Relaxed structures from a DFT study of AlCl3 adsorbed on bare Pt(111)

They can include metastable forms and reference structures, such as a clean host or a free molecule. Learned potentials proposed many of the starting structures, and made any amorphous part.

A slab (AlCl3Pt64), relaxed in r2SCAN+rVV10 with the first 32 atoms held:
68
Lattice="11.1024 0 0 -5.5512 9.615 0 0 0 28" pbc="T T F"
Pt 0 1.603 5
Pt 2.776 1.603 5
Pt 5.551 1.603 5
Pt 8.327 1.603 5
Pt -1.388 4.006 5
Pt 1.388 4.006 5
Pt 4.163 4.006 5
Pt 6.939 4.006 5
Pt -2.776 6.41 5
Pt 0 6.41 5
Pt 2.776 6.41 5
Pt 5.551 6.41 5
Pt -4.163 8.814 5
Pt -1.388 8.814 5
Pt 1.388 8.814 5
Pt 4.163 8.814 5
Pt 1.388 0.801 7.266
Pt 4.163 0.801 7.266
Pt 6.939 0.801 7.266
Pt 9.715 0.801 7.266
Pt 0 3.205 7.266
Pt 2.776 3.205 7.266
Pt 5.551 3.205 7.266
Pt 8.327 3.205 7.266
Pt -1.388 5.609 7.266
Pt 1.388 5.609 7.266
Pt 4.163 5.609 7.266
Pt 6.939 5.609 7.266
Pt -2.776 8.012 7.266
Pt 0 8.012 7.266
Pt 2.776 8.012 7.266
Pt 5.551 8.012 7.266
Pt 0.01 0.009 9.498
Pt 2.783 0.007 9.501
Pt 4.173 2.393 9.506
Pt 6.945 2.4 9.51
Pt 9.718 2.396 9.507
Pt -2.768 4.806 9.505
Pt 0.014 4.794 9.514
Pt 2.775 4.795 9.512
Pt 5.559 4.805 9.501
Pt -4.156 7.216 9.507
Pt -1.394 7.211 9.496
Pt 1.391 7.211 9.512
Pt 4.178 7.211 9.493
Pt 0.022 9.599 9.544
Pt 2.768 9.601 9.537
Pt 1.394 2.425 9.555
Pt 2.833 6.406 11.74
Pt 0.006 1.585 11.8
Pt 2.8 1.586 11.8
Pt 5.563 1.603 11.795
Pt 8.342 1.605 11.795
Pt -1.393 3.99 11.785
Pt 4.202 3.994 11.777
Pt 6.955 3.998 11.793
Pt -2.779 6.405 11.796
Pt -0.03 6.404 11.762
Pt 5.579 6.401 11.789
Pt -4.151 8.813 11.795
Pt -1.404 8.807 11.789
Pt 4.206 8.81 11.782
Pt 1.406 4.004 11.89
Pt 1.411 8.796 11.888
Al 0.29 6.402 14.107
Cl 1.483 4.533 14.368
Cl 1.477 8.274 14.372
Cl -1.353 6.399 15.41

A slab (AlCl3Pt64), relaxed in r2SCAN+rVV10 with the first 32 atoms held:
68
Lattice="11.1024 0 0 -5.5512 9.615 0 0 0 28" pbc="T T F"
Pt 0 1.603 5
Pt 2.776 1.603 5
Pt 5.551 1.603 5
Pt 8.327 1.603 5
Pt -1.388 4.006 5
Pt 1.388 4.006 5
Pt 4.163 4.006 5
Pt 6.939 4.006 5
Pt -2.776 6.41 5
Pt 0 6.41 5
Pt 2.776 6.41 5
Pt 5.551 6.41 5
Pt -4.163 8.814 5
Pt -1.388 8.814 5
Pt 1.388 8.814 5
Pt 4.163 8.814 5
Pt 1.388 0.801 7.266
Pt 4.163 0.801 7.266
Pt 6.939 0.801 7.266
Pt 9.715 0.801 7.266
Pt 0 3.205 7.266
Pt 2.776 3.205 7.266
Pt 5.551 3.205 7.266
Pt 8.327 3.205 7.266
Pt -1.388 5.609 7.266
Pt 1.388 5.609 7.266
Pt 4.163 5.609 7.266
Pt 6.939 5.609 7.266
Pt -2.776 8.012 7.266
Pt 0 8.012 7.266
Pt 2.776 8.012 7.266
Pt 5.551 8.012 7.266
Pt 5.561 0.001 9.507
Pt -1.379 2.391 9.493
Pt 1.395 2.398 9.501
Pt 4.171 2.4 9.51
Pt 6.949 2.417 9.538
Pt -2.773 4.805 9.512
Pt 0.012 4.814 9.512
Pt 2.791 4.804 9.506
Pt 5.577 4.796 9.545
Pt -4.165 7.216 9.496
Pt -1.368 7.206 9.515
Pt 4.162 7.202 9.501
Pt -2.77 9.609 9.505
Pt 2.774 9.602 9.498
Pt 5.552 9.606 9.507
Pt 1.374 7.195 9.555
Pt -1.353 3.958 11.739
Pt 0.024 1.583 11.789
Pt 2.793 1.592 11.793
Pt 5.559 1.588 11.795
Pt 8.354 1.567 11.782
Pt 1.42 3.979 11.777
Pt 4.172 3.996 11.795
Pt -2.784 6.44 11.763
Pt 2.805 6.397 11.8
Pt 5.551 6.427 11.789
Pt -4.159 8.819 11.796
Pt -1.374 8.827 11.785
Pt 1.408 8.818 11.8
Pt 4.173 8.803 11.795
Pt 6.97 3.995 11.888
Pt 0.014 6.395 11.89
Al -2.623 6.165 14.108
Cl 7.459 4.198 14.371
Cl -0.408 6.066 14.37
Cl -3.446 7.583 15.416

A slab (AlCl3Pt64), relaxed in rev-vdW-DF2 with the first 32 atoms held:
68
Lattice="11.1835 0 0 -5.5917 9.6852 0 0 0 28.2044" pbc="T T F"
Pt 0 1.615 5.037
Pt 2.796 1.615 5.037
Pt 5.591 1.615 5.037
Pt 8.388 1.615 5.037
Pt -1.398 4.035 5.037
Pt 1.398 4.035 5.037
Pt 4.193 4.035 5.037
Pt 6.99 4.035 5.037
Pt -2.796 6.457 5.037
Pt 0 6.457 5.037
Pt 2.796 6.457 5.037
Pt 5.592 6.457 5.037
Pt -4.193 8.878 5.037
Pt -1.398 8.878 5.037
Pt 1.398 8.878 5.037
Pt 4.193 8.878 5.037
Pt 1.398 0.807 7.319
Pt 4.193 0.807 7.319
Pt 6.99 0.807 7.319
Pt 9.786 0.807 7.319
Pt 0 3.228 7.319
Pt 2.796 3.228 7.319
Pt 5.592 3.228 7.319
Pt 8.388 3.228 7.319
Pt -1.398 5.65 7.319
Pt 1.398 5.65 7.319
Pt 4.193 5.65 7.319
Pt 6.99 5.65 7.319
Pt -2.796 8.07 7.319
Pt 0 8.07 7.319
Pt 2.796 8.07 7.319
Pt 5.592 8.07 7.319
Pt -1.389 2.413 9.572
Pt 1.417 2.41 9.558
Pt 4.207 2.41 9.571
Pt 6.996 2.412 9.57
Pt -2.788 4.838 9.573
Pt 0.011 4.838 9.572
Pt 5.6 4.838 9.571
Pt 2.81 4.854 9.586
Pt -4.186 7.258 9.571
Pt -1.388 7.262 9.57
Pt 1.415 7.258 9.605
Pt -2.78 9.678 9.571
Pt 0.022 9.672 9.58
Pt 2.809 9.672 9.604
Pt 5.589 9.666 9.586
Pt 4.187 7.267 9.65
Pt 0.044 1.626 11.851
Pt 2.829 1.594 11.875
Pt 5.615 1.592 11.875
Pt 8.401 1.63 11.861
Pt -1.381 4.025 11.87
Pt 1.409 3.99 11.851
Pt 4.235 3.995 11.861
Pt 7.016 4.016 11.873
Pt -2.766 6.442 11.873
Pt -0.007 6.436 11.861
Pt 5.653 6.42 11.866
Pt -4.139 8.861 11.862
Pt -1.368 8.868 11.876
Pt 1.407 8.872 11.94
Pt 2.811 6.386 11.958
Pt 4.262 8.898 11.958
Al 2.152 8.442 14.195
Cl 2.543 6.25 14.431
Cl 4.246 9.199 14.431
Cl 0.893 9.169 15.721

A slab (AlCl3Pt64), relaxed in vdW-DF2 with the first 32 atoms held:
68
Lattice="11.6431 0 0 -5.8215 10.0832 0 0 0 29.3636" pbc="T T F"
Pt 0 1.681 5.243
Pt 2.911 1.681 5.243
Pt 5.821 1.681 5.243
Pt 8.732 1.681 5.243
Pt -1.456 4.201 5.243
Pt 1.456 4.201 5.243
Pt 4.366 4.201 5.243
Pt 7.277 4.201 5.243
Pt -2.911 6.722 5.243
Pt 0 6.722 5.243
Pt 2.911 6.722 5.243
Pt 5.821 6.722 5.243
Pt -4.366 9.243 5.243
Pt -1.456 9.243 5.243
Pt 1.456 9.243 5.243
Pt 4.366 9.243 5.243
Pt 1.456 0.84 7.62
Pt 4.366 0.84 7.62
Pt 7.277 0.84 7.62
Pt 10.188 0.84 7.62
Pt 0 3.361 7.62
Pt 2.911 3.361 7.62
Pt 5.821 3.361 7.62
Pt 8.732 3.361 7.62
Pt -1.456 5.882 7.62
Pt 1.456 5.882 7.62
Pt 4.366 5.882 7.62
Pt 7.277 5.882 7.62
Pt -2.911 8.402 7.62
Pt 0 8.402 7.62
Pt 2.911 8.402 7.62
Pt 5.821 8.402 7.62
Pt 1.508 2.49 9.943
Pt -1.418 2.493 9.959
Pt 4.411 2.489 9.964
Pt 7.307 2.494 9.96
Pt -2.877 5.021 9.964
Pt 0.043 5.023 9.96
Pt 2.957 5.048 9.982
Pt 5.854 5.022 9.962
Pt -4.334 7.543 9.963
Pt -1.418 7.549 9.96
Pt 1.502 7.552 10.001
Pt 0.062 10.046 9.986
Pt 2.943 10.047 10
Pt 5.839 10.039 9.982
Pt -2.862 10.059 9.964
Pt 4.384 7.551 10.061
Pt 0.127 1.663 12.34
Pt 8.807 1.664 12.34
Pt 1.533 4.098 12.34
Pt 0.051 6.664 12.341
Pt 3.026 1.613 12.379
Pt 5.919 1.605 12.387
Pt 4.485 4.106 12.363
Pt 7.371 4.14 12.371
Pt -1.374 4.153 12.361
Pt 2.985 6.578 12.442
Pt 5.96 6.641 12.359
Pt -2.811 6.669 12.371
Pt -4.226 9.186 12.363
Pt -1.342 9.195 12.387
Pt 4.527 9.249 12.442
Pt 1.548 9.188 12.524
Al 2.236 8.791 14.855
Cl 2.597 6.585 15.077
Cl 4.327 9.583 15.077
Cl 0.906 9.559 16.323

A slab (Pt64), relaxed in vdW-DF2 with the first 32 atoms held:
64
Lattice="11.6431 0 0 -5.8215 10.0832 0 0 0 29.3636" pbc="T T F"
Pt 0 1.681 5.243
Pt 2.911 1.681 5.243
Pt 5.821 1.681 5.243
Pt 8.732 1.681 5.243
Pt -1.456 4.201 5.243
Pt 1.456 4.201 5.243
Pt 4.366 4.201 5.243
Pt 7.277 4.201 5.243
Pt -2.911 6.722 5.243
Pt 0 6.722 5.243
Pt 2.911 6.722 5.243
Pt 5.821 6.722 5.243
Pt -4.366 9.243 5.243
Pt -1.456 9.243 5.243
Pt 1.456 9.243 5.243
Pt 4.366 9.243 5.243
Pt 1.456 0.84 7.62
Pt 4.366 0.84 7.62
Pt 7.277 0.84 7.62
Pt 10.188 0.84 7.62
Pt 0 3.361 7.62
Pt 2.911 3.361 7.62
Pt 5.821 3.361 7.62
Pt 8.732 3.361 7.62
Pt -1.456 5.882 7.62
Pt 1.456 5.882 7.62
Pt 4.366 5.882 7.62
Pt 7.277 5.882 7.62
Pt -2.911 8.402 7.62
Pt 0 8.402 7.62
Pt 2.911 8.402 7.62
Pt 5.821 8.402 7.62
Pt 2.908 0.001 9.971
Pt 5.819 0.001 9.971
Pt 8.729 0.001 9.971
Pt 11.64 0.001 9.971
Pt 1.452 2.522 9.971
Pt 4.363 2.522 9.971
Pt 7.274 2.522 9.971
Pt 10.185 2.522 9.971
Pt -0.003 5.043 9.971
Pt 2.908 5.043 9.971
Pt 5.818 5.043 9.971
Pt 8.729 5.043 9.971
Pt -1.458 7.564 9.971
Pt 1.452 7.564 9.971
Pt 4.363 7.564 9.971
Pt 7.274 7.564 9.971
Pt -0.008 1.684 12.369
Pt 2.903 1.684 12.369
Pt 5.814 1.684 12.369
Pt 8.724 1.684 12.369
Pt -1.464 4.205 12.369
Pt 1.447 4.205 12.369
Pt 4.358 4.205 12.369
Pt 7.268 4.205 12.369
Pt -2.919 6.726 12.369
Pt -0.008 6.726 12.369
Pt 2.903 6.726 12.37
Pt 5.813 6.726 12.37
Pt -4.374 9.247 12.369
Pt -1.463 9.246 12.369
Pt 1.447 9.246 12.37
Pt 4.358 9.246 12.37
